Relaxed crystal structures

VFe (Pm-3m), no spin, relaxed in PBE:
{"group": "Pm-3m", "cell": {"a": 2.864}, "sites": [["V", "1a", 0, 0, 0], ["Fe", "1b", 0.5, 0.5, 0.5]]}

MoMn (Pm-3m), relaxed in PBE:
{"group": "Pm-3m", "cell": {"a": 2.998}, "sites": [["Mo", "1a", 0, 0, 0], ["Mn", "1b", 0.5, 0.5, 0.5]]}

MoCr (Pm-3m), relaxed in PBE:
{"group": "Pm-3m", "cell": {"a": 3.016}, "sites": [["Mo", "1a", 0, 0, 0], ["Cr", "1b", 0.5, 0.5, 0.5]]}

CrMn (Pm-3m), relaxed in PBE:
{"group": "Pm-3m", "cell": {"a": 2.818}, "sites": [["Cr", "1a", 0, 0, 0], ["Mn", "1b", 0.5, 0.5, 0.5]]}

MnFe (P4/mmm), relaxed in PBE:
{"group": "P4/mmm", "cell": {"a": 2.483, "c": 3.585}, "sites": [["Mn", "1a", 0, 0, 0], ["Fe", "1d", 0.5, 0.5, 0.5]]}

MnSi (Pm-3m), relaxed in PBE:
{"group": "Pm-3m", "cell": {"a": 2.795}, "sites": [["Mn", "1a", 0, 0, 0], ["Si", "1b", 0.5, 0.5, 0.5]]}

CrCo (P4/mmm), relaxed in PBE:
{"group": "P4/mmm", "cell": {"a": 2.477, "c": 3.538}, "sites": [["Cr", "1a", 0, 0, 0], ["Co", "1d", 0.5, 0.5, 0.5]]}

CrFe (P4/mmm), relaxed in PBE:
{"group": "P4/mmm", "cell": {"a": 2.497, "c": 3.561}, "sites": [["Cr", "1a", 0, 0, 0], ["Fe", "1d", 0.5, 0.5, 0.5]]}
